Relaxed structures: Fd-3m Ag2MoO4(110) on Pnma CaSc2O4(001)

1 cell of Ag2MoO4(110) on 2 of CaSc2O4(001), with [1-10] along [010]; the film is strained by +2.0% and −3.9% in the plane and +1.9% along its normal. The learned potential PET-MAD placed the film on the substrate, for up to three pairs of terminations. DFT then relaxed up to 6 Å on each side of the interface, with the rest of the substrate held and the rest of the film rigid, and the same atoms of each slab alone.

The interface (24 Ag, 16 Ca, 12 Mo, 112 O and 32 Sc atoms), relaxed in r2SCAN+rVV10:
196
Lattice="6.2789 0 0 0 9.4215 0 0 0 56" pbc="T T F"
O 2.358 0.22 7.163
O 5.497 0.22 7.163
O 0.786 6.764 7.744
O 3.925 6.764 7.744
Ca 2.357 2.308 7.92
Ca 5.496 2.308 7.92
Sc 0.788 8.822 8.076
Sc 3.927 8.822 8.076
Sc 2.356 5.635 8.222
Sc 5.495 5.635 8.222
O 0.786 4.053 8.274
O 3.926 4.053 8.274
O 0.786 1.339 9.27
O 3.926 1.339 9.27
O 2.355 8.338 9.694
O 5.494 8.338 9.694
O 2.356 5.462 10.214
O 5.495 5.462 10.214
Sc 2.356 0.749 10.617
Sc 5.496 0.749 10.617
Sc 0.787 4.044 10.624
Sc 3.926 4.044 10.624
Ca 0.785 7.195 11.008
Ca 3.925 7.195 11.008
O 2.355 2.816 11.303
O 5.495 2.816 11.303
O 0.786 0.238 11.828
O 3.926 0.238 11.828
O 0.785 4.907 12.516
O 3.924 4.907 12.516
O 2.355 7.46 12.999
O 5.494 7.46 12.999
Ca 0.785 2.409 13.215
Ca 3.924 2.409 13.215
Sc 2.355 5.465 13.726
Sc 5.494 5.465 13.726
Sc 0.785 8.754 13.669
Sc 3.924 8.754 13.669
O 2.355 0.754 14.07
O 5.494 0.754 14.07
O 2.355 3.539 14.653
O 5.494 3.539 14.653
O 0.785 5.883 15.175
O 3.924 5.883 15.175
O 0.785 8.667 15.759
O 3.924 8.667 15.759
Sc 0.785 3.957 16.103
Sc 3.924 3.957 16.103
Sc 2.355 0.668 16.16
Sc 5.494 0.668 16.16
Ca 2.355 7.013 16.614
Ca 5.494 7.013 16.614
O 0.785 1.962 16.83
O 3.924 1.962 16.83
O 2.355 4.515 17.313
O 5.494 4.515 17.313
O 2.355 9.226 18.068
O 5.494 9.226 18.068
O 0.785 6.673 18.55
O 3.924 6.673 18.55
Ca 2.355 2.302 18.766
Ca 5.494 2.302 18.766
Sc 2.355 5.378 19.221
Sc 5.494 5.378 19.221
Sc 0.785 8.667 19.277
Sc 3.924 8.667 19.277
O 0.785 3.956 19.622
O 3.924 3.956 19.622
O 0.785 1.172 20.205
O 3.924 1.172 20.205
O 2.355 8.25 20.727
O 5.494 8.25 20.727
O 2.355 5.465 21.311
O 5.494 5.465 21.311
Sc 2.355 0.754 21.655
Sc 5.494 0.754 21.655
Sc 0.785 4.043 21.711
Sc 3.924 4.043 21.711
Ca 0.785 7.119 22.166
Ca 3.924 7.119 22.166
O 2.355 2.749 22.382
O 5.494 2.749 22.382
O 0.785 0.196 22.864
O 3.924 0.196 22.864
O 0.798 4.939 23.587
O 3.914 4.94 23.587
O 2.353 7.488 24.079
O 5.495 7.476 24.114
Ca 0.789 2.414 24.336
Ca 3.923 2.412 24.328
Sc 5.497 5.452 24.748
Sc 2.353 5.508 24.816
Sc 0.792 8.749 24.768
Sc 3.914 8.749 24.773
O 5.493 0.746 25.137
O 2.353 0.751 25.154
O 2.362 3.607 25.722
O 5.494 3.608 25.707
O 0.798 5.913 26.227
O 3.916 5.919 26.221
O 0.776 8.665 26.91
O 3.924 8.668 26.903
Sc 5.501 0.723 27.169
Sc 2.346 0.772 27.211
Sc 0.805 3.984 27.178
Sc 3.917 4.011 27.154
Ca 5.487 6.94 27.476
O 0.764 1.984 27.572
O 3.935 1.994 27.584
Ca 2.347 7.045 27.892
O 2.365 4.708 28.348
O 5.51 4.704 28.331
O 2.347 0.013 29.245
O 5.455 0.092 29.301
Ag 5.143 2.519 29.539
O 4.052 7.116 29.701
O 0.577 7.154 29.845
Mo 5.404 8.092 30.325
Ag 2.51 4.38 30.377
Ag 5.784 4.928 30.431
Mo 2.193 0.81 30.812
O 0.828 1.918 30.85
O 3.614 1.803 31.139
Ag 2.288 6.714 31.997
O 5.281 8.515 32.031
O 2.063 8.994 32.109
Ag 5.475 2.207 32.432
O 2.488 4.435 32.506
O 5.614 4.762 32.534
O 0.963 2.365 33.936
O 4.013 6.78 33.924
Ag 3.896 9.245 33.866
Ag 0.615 9.326 33.929
O 3.793 2.298 34.047
Mo 2.402 3.399 33.957
Mo 5.512 5.828 33.954
O 0.663 6.876 33.981
O 2.374 4.399 35.418
O 5.514 4.807 35.41
Ag 5.516 2.252 35.598
Ag 2.377 6.965 35.599
O 2.374 0.101 35.783
O 5.515 9.123 35.788
Mo 2.375 1.086 37.262
O 0.916 2.103 37.264
O 3.837 2.098 37.265
Ag 0.807 4.61 37.263
Ag 3.944 4.605 37.263
O 0.696 7.116 37.26
O 4.058 7.112 37.258
Mo 5.515 8.131 37.262
O 2.375 0.097 38.737
O 5.513 9.11 38.745
Ag 5.516 2.255 38.926
Ag 2.377 6.963 38.925
O 2.376 4.412 39.115
O 5.514 4.812 39.11
O 0.918 2.401 40.586
O 3.836 2.405 40.587
Mo 2.376 3.42 40.59
Mo 5.515 5.796 40.59
O 0.698 6.809 40.593
O 4.056 6.814 40.592
Ag 0.804 9.316 40.59
Ag 3.946 9.321 40.59
O 2.374 4.399 42.073
O 5.514 4.807 42.065
Ag 5.516 2.252 42.252
Ag 2.377 6.965 42.253
O 2.374 0.101 42.438
O 5.515 9.123 42.443
Mo 2.379 1.113 43.891
O 0.938 2.166 43.947
O 3.825 2.159 43.947
O 0.699 7.024 43.864
O 4.055 7.026 43.865
Mo 5.517 8.051 43.864
Ag 0.771 4.612 43.988
Ag 3.961 4.615 43.988
O 2.38 0.021 45.274
O 5.519 9.031 45.316
Ag 5.508 2.772 45.587
Ag 2.375 6.947 45.611
O 2.37 4.495 45.935
O 5.514 5.456 45.92
O 0.91 2.27 47.142
O 3.823 2.272 47.142
Ag 0.773 0.126 47.166
Ag 3.983 0.131 47.162
Mo 2.366 3.292 47.268
Mo 5.52 6.378 47.431
O 0.736 7.416 47.572
O 4.032 7.425 47.579
Ag 2.387 6.213 48.57
O 5.52 5.255 48.708
O 2.368 4.084 48.823

The strained slab of Fd-3m Ag2MoO4(110) alone (24 Ag, 12 Mo and 48 O atoms), relaxed in r2SCAN+rVV10:
84
Lattice="6.2789 0 0 0 9.4215 0 0 0 33.6" pbc="T T F"
O 5.469 8.82 6.903
O 2.708 0.482 7.062
Ag 6.002 1.439 7.222
O 1.266 2.859 7.795
Mo 2.567 1.662 8.278
O 4.165 2.55 8.384
O 3.958 6.906 8.447
Mo 5.372 7.995 8.442
Ag 0.892 4.878 8.517
Ag 3.991 4.746 8.551
O 0.578 7.034 8.676
O 2.167 0.82 9.784
O 5.229 9.158 9.798
Ag 5.649 2.218 10.141
Ag 2.36 7.357 10.134
O 2.409 4.373 10.39
O 5.595 4.762 10.424
O 4.046 6.846 11.726
Ag 0.793 9.348 11.678
O 3.815 2.332 11.85
O 0.895 2.365 11.84
Mo 2.375 3.374 11.836
Mo 5.522 5.846 11.814
O 0.658 6.937 11.81
Ag 3.858 9.332 11.756
O 2.372 4.42 13.273
O 5.512 4.828 13.265
Ag 5.514 2.273 13.453
Ag 2.374 6.986 13.454
O 2.372 0.122 13.638
O 5.513 9.144 13.643
Mo 2.373 1.107 15.117
O 0.914 2.124 15.119
O 3.835 2.119 15.12
Ag 0.805 4.631 15.118
Ag 3.942 4.626 15.118
O 0.694 7.137 15.115
O 4.056 7.133 15.113
Mo 5.513 8.152 15.117
O 2.373 0.117 16.592
O 5.511 9.131 16.6
Ag 5.514 2.276 16.781
Ag 2.375 6.984 16.78
O 2.374 4.433 16.971
O 5.512 4.833 16.965
O 0.916 2.422 18.441
O 3.834 2.426 18.442
Mo 2.373 3.441 18.445
Mo 5.513 5.817 18.445
O 0.696 6.83 18.448
O 4.053 6.835 18.447
Ag 0.802 9.337 18.446
Ag 3.944 9.342 18.445
O 2.372 4.42 19.928
O 5.512 4.828 19.92
Ag 5.514 2.273 20.108
Ag 2.374 6.986 20.108
O 2.372 0.122 20.293
O 5.513 9.144 20.298
Mo 2.377 1.134 21.746
O 0.696 7.045 21.719
O 4.053 7.047 21.721
Mo 5.515 8.072 21.719
O 0.936 2.187 21.802
O 3.823 2.18 21.802
Ag 0.769 4.633 21.843
Ag 3.959 4.636 21.843
O 2.378 0.042 23.13
O 5.517 9.052 23.171
Ag 5.506 2.793 23.443
Ag 2.373 6.968 23.466
O 2.368 4.516 23.791
O 5.512 5.477 23.775
Ag 0.771 0.147 25.021
Ag 3.981 0.152 25.017
O 0.907 2.291 24.997
O 3.821 2.293 24.997
Mo 2.364 3.313 25.123
Mo 5.517 6.399 25.286
O 0.734 7.437 25.427
O 4.03 7.446 25.434
Ag 2.384 6.234 26.425
O 5.518 5.276 26.563
O 2.366 4.105 26.678
